Relaxed crystal structures

Y3SbTe2 (C2/m), relaxed in r2SCAN+rVV10:
{"group": "C2/m", "cell": {"a": 7.537, "b": 13.071, "c": 7.546, "beta": 109.45}, "sites": [["Y", "4i", 0.2615, 0, 0.7608], ["Y", "8j", 0.2488, 0.3296, 0.7585], ["Sb", "4g", 0, 0.3327, 0], ["Te", "2a", 0, 0, 0], ["Te", "2d", 0, 0.5, 0.5], ["Te", "4h", 0, 0.1639, 0.5]]}

Y3SbTe2 (C2/m), relaxed in PBEsol:
{"group": "C2/m", "cell": {"a": 7.467, "b": 12.954, "c": 7.459, "beta": 109.54}, "sites": [["Y", "4i", 0.26, 0, 0.7592], ["Y", "8j", 0.2487, 0.3304, 0.7566], ["Sb", "4g", 0, 0.3326, 0], ["Te", "2a", 0, 0, 0], ["Te", "2d", 0, 0.5, 0.5], ["Te", "4h", 0, 0.1641, 0.5]]}

BiSc3Te2 (C2/m), relaxed in r2SCAN+rVV10:
{"group": "C2/m", "cell": {"a": 7.222, "b": 12.525, "c": 7.226, "beta": 109.41}, "sites": [["Sc", "4i", 0.25, 0, 0.7502], ["Sc", "8j", 0.2501, 0.3333, 0.7496], ["Bi", "4g", 0, 0.3334, 0], ["Te", "2a", 0, 0, 0], ["Te", "2d", 0, 0.5, 0.5], ["Te", "4h", 0, 0.1666, 0.5]]}

Sc3SbTe2 (C2/m), relaxed in r2SCAN+rVV10:
{"group": "C2/m", "cell": {"a": 7.174, "b": 12.44, "c": 7.191, "beta": 109.4}, "sites": [["Sc", "4i", 0.2633, 0, 0.7615], ["Sc", "8j", 0.2481, 0.3295, 0.7594], ["Sb", "4g", 0, 0.3325, 0], ["Te", "2a", 0, 0, 0], ["Te", "2d", 0, 0.5, 0.5], ["Te", "4h", 0, 0.1638, 0.5]]}

Y3AsTe2 (C2/m), relaxed in r2SCAN+rVV10:
{"group": "C2/m", "cell": {"a": 7.354, "b": 12.71, "c": 7.468, "beta": 109.11}, "sites": [["Y", "4i", 0.281, 0, 0.7805], ["Y", "8j", 0.2475, 0.3236, 0.7754], ["As", "4g", 0, 0.3319, 0], ["Te", "2a", 0, 0, 0], ["Te", "2d", 0, 0.5, 0.5], ["Te", "4h", 0, 0.16, 0.5]]}

Y3AsTe2 (I4/mmm), relaxed in r2SCAN+rVV10:
{"group": "I4/mmm", "cell": {"a": 4.239, "c": 18.378}, "sites": [["As", "2a", 0, 0, 0], ["Y", "2b", 0, 0, 0.5], ["Y", "4e", 0, 0, 0.1495], ["Te", "4e", 0, 0, 0.3275]]}

Y3SbTe2 (I4/mmm), relaxed in r2SCAN+rVV10:
{"group": "I4/mmm", "cell": {"a": 4.343, "c": 18.564}, "sites": [["Sb", "2a", 0, 0, 0], ["Y", "2b", 0, 0, 0.5], ["Y", "4e", 0, 0, 0.1602], ["Te", "4e", 0, 0, 0.33]]}

Y3AsTe2 (I4/mmm), relaxed in r2SCAN:
{"group": "I4/mmm", "cell": {"a": 4.254, "c": 18.485}, "sites": [["As", "2a", 0, 0, 0], ["Y", "2b", 0, 0, 0.5], ["Y", "4e", 0, 0, 0.1489], ["Te", "4e", 0, 0, 0.3278]]}
